Relaxed structures: R-3m RbSmO2(10-14) on F-43m YNiSb(110)

3 cells of RbSmO2(10-14) on 3 of YNiSb(110), with [20-2-1] along [1-1-2]; the film is strained by +2.0% and +0.4% in the plane and −0.5% along its normal. The learned potential PET-MAD placed the film on the substrate, for up to three pairs of terminations. DFT then relaxed up to 6 Å on each side of the interface, with the rest of the substrate held and the rest of the film rigid, and the same atoms of each slab alone.

The interface (30 Ni, 42 O, 21 Rb, 30 Sb, 21 Sm and 30 Y atoms), relaxed in r2SCAN+rVV10:
174
Lattice="4.4633 6.312 0 -8.9265 6.312 0 0 0 53.76" pbc="T T F"
Sb -6.695 6.377 7.436
Sb -2.231 6.377 7.436
Sb 2.232 6.377 7.436
Y -2.234 3.201 7.497
Y 2.229 3.201 7.497
Y -2.234 9.513 7.497
Ni -0.003 1.512 7.688
Ni -4.467 7.824 7.688
Ni -0.003 7.824 7.688
Sb -4.465 3.168 9.723
Sb -0.002 3.168 9.723
Ni -2.232 4.711 9.739
Ni 2.231 4.711 9.739
Y -4.463 6.306 9.746
Y 0.001 6.306 9.746
Sb -4.465 9.48 9.723
Ni -2.232 11.023 9.739
Y -4.463 12.618 9.746
Ni 0 1.578 11.972
Y -2.232 3.156 11.972
Y 2.232 3.156 11.972
Sb -6.695 6.312 11.972
Sb -2.232 6.312 11.972
Sb 2.232 6.312 11.972
Ni -4.463 7.89 11.972
Ni 0 7.89 11.972
Y -2.232 9.468 11.972
Y 0 0 14.204
Sb -4.463 3.156 14.204
Sb 0 3.156 14.204
Ni -6.695 4.734 14.204
Ni -2.232 4.734 14.204
Ni 2.232 4.734 14.204
Y -4.463 6.312 14.204
Y 0 6.312 14.204
Sb -4.463 9.468 14.204
Ni 0 1.578 16.436
Y -2.232 3.156 16.436
Y 2.232 3.156 16.436
Sb -6.695 6.312 16.436
Sb -2.232 6.312 16.436
Sb 2.232 6.312 16.436
Ni -4.463 7.89 16.436
Ni 0 7.89 16.436
Y -2.232 9.468 16.436
Y 0 0 18.667
Sb -4.463 3.156 18.667
Sb 0 3.156 18.667
Ni -6.695 4.734 18.667
Ni -2.232 4.734 18.667
Ni 2.232 4.734 18.667
Y -4.463 6.312 18.667
Y 0 6.312 18.667
Sb -4.463 9.468 18.667
Ni 0 1.578 20.899
Y -2.232 3.156 20.899
Y 2.232 3.156 20.899
Sb -6.695 6.312 20.899
Sb -2.232 6.312 20.899
Sb 2.232 6.312 20.899
Ni -4.463 7.89 20.899
Ni 0 7.89 20.899
Y -2.232 9.468 20.899
Sb -0.01 3.147 23.137
Ni -2.23 4.725 23.131
Ni 2.235 4.726 23.113
Y -4.46 6.306 23.099
Y 0.006 6.298 23.149
Y 4.45 6.307 23.105
Sb -4.439 9.464 23.135
Sb -0.019 9.466 23.142
Ni -2.234 11.035 23.103
Sb -6.728 6.354 25.221
Ni -0.009 7.835 25.305
Ni -4.444 7.875 25.309
Y -6.698 9.457 25.341
Ni -0.002 1.523 25.386
Y -2.235 3.144 25.373
Sb -2.317 6.341 25.39
Sb 2.339 6.315 25.413
Y -2.229 9.536 25.473
Y 0.001 6.205 27.341
Ni 2.249 4.614 27.393
Ni -2.29 4.667 27.477
Y -4.779 6.168 27.533
Sb -0.004 3.128 27.646
Sb -4.495 9.32 27.609
Sb 0.048 9.334 27.722
Y -8.706 6.194 27.984
Ni -2.23 10.413 28.166
O -6.624 6.001 28.665
O -0.105 0.136 30.222
Rb -1.803 7.48 30.391
Rb 1.406 5.415 30.573
Sm -0.781 2.314 30.796
Sm -3.517 4.277 30.799
Sm -6.705 6.801 30.777
Rb -4.644 9.783 30.86
O 1.455 8.423 30.951
O -1.374 4.628 31.114
O -4.434 6.498 31.071
O 1.639 2.57 31.186
O -3.695 4.427 33.132
O -6.728 6.516 33.121
O -0.682 2.362 33.163
Sm -1.305 4.673 33.442
Rb 3.809 5.759 33.379
Sm -4.319 6.707 33.403
Rb 0.877 7.806 33.439
Sm 1.631 2.574 33.473
Rb -2.099 9.839 33.46
O 1.05 4.859 33.693
O -1.972 6.955 33.672
O -4.888 9.037 33.673
O 1.734 2.615 35.804
O -1.241 4.719 35.804
O -4.217 6.823 35.804
Rb -1.145 1.798 36.041
Rb -4.12 3.901 36.041
Sm 1.084 4.955 36.041
Rb -7.096 6.005 36.041
Sm -1.891 7.059 36.041
Sm -4.867 9.163 36.041
O 3.412 5.195 36.276
O 0.437 7.299 36.276
O -2.539 9.403 36.276
O 1.207 5.025 38.404
O -1.769 7.129 38.404
O -4.744 9.233 38.404
Rb 1.303 2.103 38.642
Rb -1.672 4.207 38.642
Sm 3.532 5.261 38.641
Rb -4.648 6.311 38.642
Sm 0.557 7.365 38.641
Sm -2.419 9.469 38.641
O -1.579 1.293 38.876
O -4.554 3.397 38.876
O -7.53 5.501 38.876
O 3.655 5.331 41.005
O 0.679 7.435 41.005
O -2.296 9.539 41.005
Sm -1.458 1.359 41.241
Sm -4.434 3.463 41.241
Rb 0.776 4.513 41.242
Sm -7.409 5.567 41.241
Rb -2.2 6.617 41.242
Rb -5.175 8.721 41.242
O 0.869 1.599 41.477
O -2.106 3.703 41.477
O -5.082 5.807 41.477
O -1.418 1.457 43.505
O -4.393 3.561 43.505
O -7.369 5.665 43.505
Sm 0.908 1.592 43.78
Sm -2.067 3.696 43.78
Rb 3.211 4.832 43.766
Sm -5.043 5.8 43.78
Rb 0.236 6.936 43.766
Rb -2.74 9.04 43.766
O 0.294 3.882 43.981
O -2.681 5.986 43.981
O -5.657 8.09 43.981
O 0.994 1.72 46.025
O -1.982 3.824 46.025
O -4.957 5.928 46.025
Sm 0.422 4.058 46.126
Sm -2.553 6.162 46.126
Sm -5.529 8.266 46.126
O 2.684 4.105 46.36
O -0.292 6.209 46.36
O -3.267 8.313 46.36
Rb 2.649 7.202 46.601
Rb -0.326 9.306 46.601
Rb -3.302 11.41 46.601

The strained slab of R-3m RbSmO2(10-14) alone (42 O, 21 Rb and 21 Sm atoms), relaxed in r2SCAN+rVV10:
84
Lattice="4.4633 6.312 0 -8.9265 6.312 0 0 0 30.24" pbc="T T F"
Rb 1.545 5.425 7.09
Rb -1.43 7.53 7.09
Rb -4.406 9.633 7.09
O -0.034 0.034 7.281
O -3.009 2.138 7.281
O -5.985 4.242 7.281
Sm -0.708 2.237 7.476
Sm -3.683 4.341 7.476
Sm -6.659 6.445 7.476
O 1.706 2.493 7.579
O -1.269 4.597 7.579
O -4.245 6.701 7.579
O -0.585 2.41 9.694
O -3.561 4.514 9.694
O -6.536 6.618 9.694
Sm 1.815 2.65 9.899
Sm -1.16 4.754 9.899
Rb 3.994 5.738 9.945
Sm -4.135 6.858 9.899
Rb 1.019 7.842 9.945
Rb -1.957 9.946 9.945
O 1.188 4.919 10.143
O -1.787 7.023 10.143
O -4.763 9.127 10.143
O 1.882 2.679 12.281
O -1.094 4.784 12.281
O -4.069 6.888 12.281
Rb -0.997 1.862 12.518
Rb -3.973 3.966 12.518
Sm 1.232 5.02 12.518
Rb -6.948 6.07 12.518
Sm -1.744 7.124 12.518
Sm -4.719 9.228 12.518
O 3.56 5.26 12.753
O 0.584 7.364 12.753
O -2.391 9.468 12.753
O 1.354 5.089 14.882
O -1.621 7.193 14.882
O -4.597 9.297 14.882
Rb 1.451 2.168 15.119
Rb -1.525 4.272 15.119
Sm 3.68 5.326 15.118
Rb -4.5 6.376 15.119
Sm 0.704 7.43 15.118
Sm -2.271 9.534 15.118
O -1.431 1.358 15.353
O -4.407 3.462 15.353
O -7.382 5.566 15.353
O 3.802 5.395 17.482
O 0.827 7.499 17.482
O -2.149 9.603 17.482
Sm -1.311 1.424 17.718
Sm -4.287 3.528 17.718
Rb 0.923 4.578 17.719
Sm -7.262 5.632 17.718
Rb -2.052 6.682 17.719
Rb -5.028 8.786 17.719
O 1.017 1.664 17.954
O -1.959 3.768 17.954
O -4.934 5.872 17.954
O -1.271 1.522 19.982
O -4.246 3.626 19.982
O -7.221 5.73 19.982
Rb 3.359 4.897 20.243
Rb 0.383 7.001 20.243
Rb -2.592 9.105 20.243
Sm 1.056 1.657 20.257
Sm -1.92 3.761 20.257
Sm -4.895 5.865 20.257
O 0.442 3.947 20.458
O -2.534 6.051 20.458
O -5.51 8.155 20.458
O 1.141 1.785 22.502
O -1.834 3.889 22.502
O -4.81 5.993 22.502
Sm 0.57 4.123 22.603
Sm -2.406 6.227 22.603
Sm -5.381 8.331 22.603
O 2.831 4.17 22.837
O -0.144 6.274 22.837
O -3.12 8.377 22.837
Rb 2.797 7.267 23.078
Rb -0.179 9.371 23.078
Rb -3.154 11.475 23.078
